Relaxed point defects in Zn6As3ClBr2 (Pbam)

Each is one defect in a periodic cell, named by the atoms that it adds and removes. Nearby atoms may have rearranged, and its site needn't be the most stable one. Unless it was free, the lattice is the bulk crystal's, which may come from another functional.

Li in place of one Zn atom (As24Br16Cl8LiZn47, charge +1), loosely relaxed in r2SCAN+rVV10:
96
Lattice="13.4815 0 0 6.7407 0 12.6168 6.7407 -13.2052 0" pbc="T T T"
Li 8.304 -12.127 0.003
As 10.695 -5.567 0.006
As 4.275 -4.773 0.002
Zn 8.902 -3.991 0.006
Zn 2.046 -3.917 0.001
Zn 5.604 -2.81 0.005
As 7.792 -1.901 0.005
As 1.149 -1.683 0.002
Zn 12.435 -0.774 0.001
Br 5.747 -8.106 2.039
Br 14.421 -5.142 2.046
Zn 18.358 -12.067 2.113
Br 15.737 -11.777 2.13
Zn 15.202 -7.617 2.108
Zn 4.969 -5.635 2.1
Br 11.123 -1.548 2.067
Zn 8.4 -1.078 2.138
Zn 11.851 -12.151 2.172
Br 12.514 -8.147 2.231
Zn 8.414 -7.559 2.152
Zn 11.766 -5.695 2.154
Br 7.67 -5.112 2.238
Br 4.518 -1.459 2.162
Zn 1.908 -1.037 2.169
Br 9.167 -11.699 2.281
As 19.159 -11.396 4.235
As 15.855 -8.383 4.25
As 11.143 -4.776 4.242
As 14.536 -1.815 4.235
As 12.494 -11.383 4.31
Zn 7.842 -10.452 4.267
Zn 14.663 -10.442 4.346
Zn 11.263 -9.353 4.331
Zn 18.018 -9.32 4.324
As 9.078 -8.427 4.253
As 17.85 -4.834 4.254
Zn 8.952 -3.885 4.319
Zn 5.592 -2.79 4.323
Zn 12.37 -2.749 4.265
As 7.761 -1.837 4.284
Zn 15.705 -3.867 4.352
Zn 11.706 -12.333 6.324
Zn 18.449 -12.33 6.291
Cl 15.836 -11.798 6.315
Cl 22.581 -11.8 6.308
Cl 12.476 -8.021 6.295
Cl 19.221 -8.02 6.313
Zn 8.381 -7.476 6.301
Zn 15.125 -7.472 6.307
Zn 11.817 -5.733 6.299
Zn 18.561 -5.73 6.324
Cl 7.739 -5.182 6.307
Cl 14.479 -5.181 6.313
Cl 4.399 -1.445 6.328
Cl 11.139 -1.441 6.289
Zn 8.495 -0.907 6.319
Zn 15.237 -0.905 6.302
As 19.229 -11.382 8.305
Zn 14.583 -10.462 8.333
Zn 21.402 -10.45 8.259
Zn 17.997 -9.353 8.284
Zn 11.268 -9.337 8.288
Zn 8.961 -3.873 8.272
Zn 15.684 -3.884 8.305
Zn 12.325 -2.792 8.3
As 14.494 -1.835 8.337
As 12.417 -11.405 8.38
As 9.11 -8.39 8.358
As 15.811 -8.432 8.355
As 11.107 -4.838 8.368
As 17.875 -4.779 8.381
Zn 19.104 -2.751 8.362
As 7.791 -1.82 8.384
Br 15.904 -11.698 10.337
Zn 18.581 -12.154 10.443
Br 19.254 -8.14 10.383
Br 14.41 -5.106 10.382
Zn 8.644 -1.037 10.446
Zn 25.099 -12.073 10.506
Br 22.476 -11.781 10.484
Zn 15.151 -7.555 10.453
Zn 21.938 -7.619 10.499
Zn 18.504 -5.69 10.471
Zn 11.711 -5.635 10.521
Br 11.254 -1.459 10.454
Zn 15.128 -1.082 10.485
Br 12.489 -8.107 10.579
Br 21.163 -5.141 10.567
Br 17.86 -1.55 10.553
As 12.601 -11.456 12.615
As 19.112 -11.363 12.614
Zn 21.294 -10.447 12.609
Zn 24.758 -9.439 12.612
Zn 18.024 -9.258 12.613
As 22.599 -8.468 12.612
As 16.214 -7.697 12.609

Li in place of one Zn atom (As24Br16Cl8LiZn47, atomic moments summing to 0.5 μB), loosely relaxed in r2SCAN+rVV10:
96
Lattice="13.4815 0 0 6.7407 0 12.6168 6.7407 -13.2052 0" pbc="T T T"
As 19.156 -11.44 0.034
Zn 7.822 -10.467 -0.001
Zn 14.617 -10.45 0.002
As 4.386 -4.798 0.004
Zn 5.609 -2.764 0.007
Zn 12.346 -2.754 0.013
As 1.024 -1.804 0.008
Zn 11.746 -12.168 2.111
Br 9.082 -11.745 2.102
Br 5.749 -8.053 2.126
Br 12.479 -8.081 2.085
Zn 15.2 -7.622 2.116
Zn 8.414 -7.538 2.063
Zn 5.039 -5.617 2.125
Zn 11.813 -5.614 2.103
Br 14.522 -5.159 2.142
Br 7.748 -5.069 2.091
Zn 8.426 -1.026 2.128
Zn 15.14 -1.018 2.148
Zn 18.542 -12.146 2.231
Br 15.762 -11.754 2.153
Br 4.412 -1.462 2.158
Br 11.146 -1.478 2.173
As 12.378 -11.342 4.249
As 15.846 -8.457 4.236
As 9.347 -7.899 4.233
As 19.397 -11.316 4.254
Zn 14.6 -10.49 4.281
Zn 17.997 -9.446 4.253
Zn 11.337 -9.208 4.297
As 11.078 -4.907 4.255
As 17.88 -4.798 4.253
Zn 8.926 -3.894 4.301
Zn 15.691 -3.911 4.286
Zn 5.567 -2.726 4.284
Zn 12.228 -2.736 4.302
As 14.463 -1.884 4.253
As 7.761 -1.83 4.255
Li 8.387 -10.786 4.382
Zn 18.475 -12.27 6.186
Zn 11.705 -12.299 6.314
Cl 15.786 -11.798 6.286
Cl 12.505 -8.035 6.337
Cl 19.272 -7.976 6.333
Zn 8.297 -7.479 6.34
Zn 15.169 -7.515 6.292
Zn 11.901 -5.716 6.338
Zn 18.596 -5.698 6.316
Cl 14.483 -5.222 6.299
Cl 4.389 -1.424 6.288
Cl 11.111 -1.431 6.259
Zn 15.202 -0.953 6.296
Zn 8.487 -0.917 6.31
Cl 22.612 -11.845 6.389
Cl 7.726 -5.123 6.354
As 19.149 -11.436 8.32
Zn 14.646 -10.494 8.297
Zn 21.32 -10.507 8.336
Zn 11.254 -9.359 8.331
Zn 18.016 -9.354 8.326
As 9.061 -8.467 8.345
Zn 8.936 -3.883 8.326
Zn 19.058 -2.716 8.333
As 12.46 -11.401 8.367
As 15.836 -8.436 8.357
As 11.125 -4.79 8.367
As 17.873 -4.777 8.367
Zn 15.689 -3.882 8.356
Zn 12.311 -2.736 8.353
As 7.767 -1.818 8.372
As 14.495 -1.834 8.368
Zn 18.524 -12.192 10.472
Zn 25.272 -12.19 10.499
Br 15.786 -11.745 10.478
Br 22.53 -11.744 10.467
Br 12.424 -8.072 10.464
Br 19.168 -8.071 10.469
Zn 15.152 -7.626 10.476
Zn 21.898 -7.631 10.471
Zn 11.787 -5.596 10.495
Zn 18.548 -5.589 10.486
Br 14.519 -5.156 10.478
Br 21.266 -5.156 10.47
Br 11.149 -1.469 10.479
Br 17.89 -1.463 10.472
Zn 8.421 -1.007 10.495
Zn 15.163 -1.004 10.481
As 19.2 -11.412 12.599
Zn 17.97 -9.388 12.58
Zn 24.738 -9.375 12.615
As 15.805 -8.445 12.601
As 22.581 -8.415 12.6
As 17.876 -4.793 12.611
Zn 8.974 -3.84 12.615
Zn 15.719 -3.83 12.611
As 14.505 -1.797 12.609

Li in place of one Zn atom (As48Br32Cl16LiZn95, charge -1), relaxed in r2SCAN+rVV10:
192
Lattice="0 13.2052 -12.6168 0 -13.2052 -12.6168 -13.4815 0 -12.6168" pbc="T T T"
As -12.44 -1.812 -33.598
Li -11.948 2.342 -33.487
Cl -12.459 -5.188 -31.542
Cl -9.063 -1.419 -31.546
Zn -11.729 -0.918 -31.53
Zn -8.496 0.92 -31.544
Cl -11.075 1.364 -31.438
Zn -12.376 2.75 -29.579
Zn -11.257 -3.884 -29.516
Zn -7.889 -2.721 -29.531
As -12.455 -1.839 -29.482
As -7.768 1.827 -29.484
Zn -8.975 3.876 -29.521
As -11.155 4.789 -29.504
Zn -11.806 -7.621 -27.354
Zn -8.421 -5.587 -27.359
Br -12.429 -5.139 -27.374
Br -9.061 -1.461 -27.382
Zn -11.796 -0.998 -27.37
Zn -5.044 -1.01 -27.364
Zn -8.447 1.021 -27.367
Br -11.177 1.474 -27.386
Br -4.433 1.466 -27.376
Br -7.8 5.148 -27.373
Zn -11.801 5.593 -27.381
Br -12.427 8.074 -27.374
Zn -12.4 -10.429 -25.186
As -11.162 -8.404 -25.227
As -9.08 -4.793 -25.231
Zn -11.239 -3.839 -25.226
Zn -4.49 -3.841 -25.233
Zn -7.865 -2.761 -25.232
As -12.445 -1.796 -25.241
As -5.708 -1.809 -25.24
As -7.793 1.817 -25.239
Zn -12.364 2.762 -25.25
Zn -5.628 2.762 -25.236
Zn -9.002 3.851 -25.239
As -11.16 4.804 -25.243
As -9.07 8.412 -25.238
Zn -11.23 9.363 -25.232
As -12.449 11.392 -25.231
Br -11.128 -11.766 -23.167
Br -7.766 -8.049 -23.14
Zn -11.711 -7.581 -23.068
Zn -8.431 -5.6 -23.1
Br -12.44 -5.103 -23.109
Br -5.681 -5.13 -23.093
Br -2.335 -1.469 -23.103
Br -9.061 -1.447 -23.1
Zn -11.795 -1.009 -23.107
Zn -5.043 -1.017 -23.111
Zn -8.44 1.028 -23.105
Br -11.177 1.47 -23.094
Br -4.478 1.459 -23.111
Br -7.804 5.144 -23.091
Zn -11.811 5.595 -23.114
Zn -5.051 5.576 -23.1
Zn -8.415 7.619 -23.108
Br -12.428 8.067 -23.09
Zn -11.79 12.211 -23.109
Zn -1.73 1.06 -23.021
As -7.808 -11.337 -20.98
As -11.207 -8.472 -20.986
As -4.419 -8.414 -20.986
As -9.074 -4.765 -20.982
As -2.325 -4.761 -20.982
As -12.443 -1.816 -20.979
As -5.704 -1.818 -20.985
As -7.788 1.836 -20.979
As -0.904 1.842 -20.984
Zn -2.184 3.806 -20.958
As -11.161 4.791 -20.983
As -4.368 4.766 -20.986
As -9.073 8.428 -20.982
Zn -9.016 -9.27 -20.947
Zn -11.273 -3.888 -20.948
Zn -4.517 -3.873 -20.944
Zn -7.889 -2.715 -20.946
Zn -1.163 -2.684 -20.942
Zn -12.343 2.733 -20.948
Zn -5.593 2.734 -20.947
Zn -8.977 3.887 -20.947
Zn -11.258 9.336 -20.942
Zn -7.888 10.488 -20.944
Zn -11.738 -7.455 -18.977
Zn -1.803 0.944 -19.029
Cl -7.736 -7.999 -18.884
Zn -5.134 -7.498 -18.926
Zn -8.378 -5.712 -18.935
Zn -1.627 -5.693 -18.931
Cl -12.459 -5.154 -18.912
Cl -5.717 -5.18 -18.929
Cl -9.09 -1.398 -18.922
Cl -2.365 -1.419 -18.919
Zn -11.738 -0.895 -18.924
Zn -4.989 -0.907 -18.928
Zn -8.498 0.918 -18.922
Cl -11.145 1.422 -18.929
Cl -4.453 1.413 -18.917
Cl -7.768 5.194 -18.933
Cl -1.041 5.205 -18.874
Zn -11.874 5.703 -18.924
Zn -5.099 5.694 -18.942
Zn -8.353 7.507 -18.93
Zn -1.606 7.486 -18.924
Cl -5.713 8.013 -18.929
Zn -2.204 3.896 -16.971
Zn -5.587 -10.471 -16.903
Zn -2.218 -9.313 -16.897
As -4.402 -8.414 -16.874
As -9.082 -4.777 -16.878
As -2.339 -4.783 -16.871
Zn -11.266 -3.87 -16.91
Zn -4.523 -3.876 -16.913
Zn -7.893 -2.725 -16.911
Zn -1.169 -2.717 -16.922
As -12.443 -1.808 -16.863
As -5.708 -1.822 -16.871
As -7.789 1.836 -16.866
As -1.066 1.81 -16.924
Zn -12.336 2.724 -16.903
Zn -5.599 2.734 -16.917
Zn -8.973 3.89 -16.91
As -11.16 4.786 -16.87
As -4.405 4.782 -16.879
As -9.069 8.424 -16.872
As -2.329 8.436 -16.879
Zn -4.514 9.333 -16.907
As -5.703 11.386 -16.873
Br -1.061 -8.059 -14.757
Zn -8.424 -5.584 -14.753
Br -5.691 -5.133 -14.761
Br -9.056 -1.457 -14.758
Br -2.315 -1.452 -14.765
Zn -1.691 1.044 -14.784
Br -11.177 1.472 -14.757
Br -4.435 1.468 -14.768
Br -7.799 5.148 -14.77
Br -1.056 5.145 -14.771
Zn -5.061 5.594 -14.76
Zn -1.678 7.616 -14.757
Br -5.687 8.071 -14.762
Br -2.314 11.753 -14.758
Zn -1.693 -12.162 -14.723
Zn -5.067 -7.61 -14.748
Zn -1.683 -5.585 -14.742
Zn -11.791 -1.001 -14.735
Zn -5.044 -1.008 -14.749
Zn -8.445 1.027 -14.74
As -1.068 -11.407 -12.579
Zn -2.244 -9.348 -12.58
As -4.416 -8.408 -12.623
As -2.334 -4.786 -12.613
Zn -4.491 -3.838 -12.615
Zn -7.863 -2.754 -12.609
Zn -1.121 -2.752 -12.618
As -5.703 -1.803 -12.62
As -7.773 1.815 -12.619
As -1.041 1.808 -12.635
Zn -5.618 2.773 -12.633
Zn -9.006 3.844 -12.626
Zn -2.247 3.848 -12.639
As -4.4 4.807 -12.63
As -2.333 8.406 -12.626
Zn -1.133 10.452 -12.607
Br -1.056 -8.041 -10.511
Zn -1.674 -5.611 -10.489
Br -5.684 -5.145 -10.472
Br -9.04 -1.463 -10.471
Br -2.316 -1.452 -10.477
Zn -5.05 -1.005 -10.49
Zn -8.452 1.041 -10.485
Zn -1.693 1.027 -10.499
Br -4.428 1.469 -10.482
Br -1.062 5.148 -10.477
Zn -5.074 5.595 -10.502
Zn -1.684 7.624 -10.49
As -2.32 -4.781 -8.361
As -5.695 -1.828 -8.366
As -1.047 1.828 -8.365
Zn -4.505 -3.883 -8.323
Zn -1.148 -2.719 -8.328
Zn -5.615 2.738 -8.333
Zn -2.238 3.881 -8.331
Cl -2.347 -1.402 -6.307
Zn -4.994 -0.897 -6.313
Zn -1.754 0.913 -6.302
Cl -4.398 1.417 -6.31
Cl -1.033 5.196 -6.313
Zn -1.145 -2.715 -4.288
As -1.043 1.829 -4.246
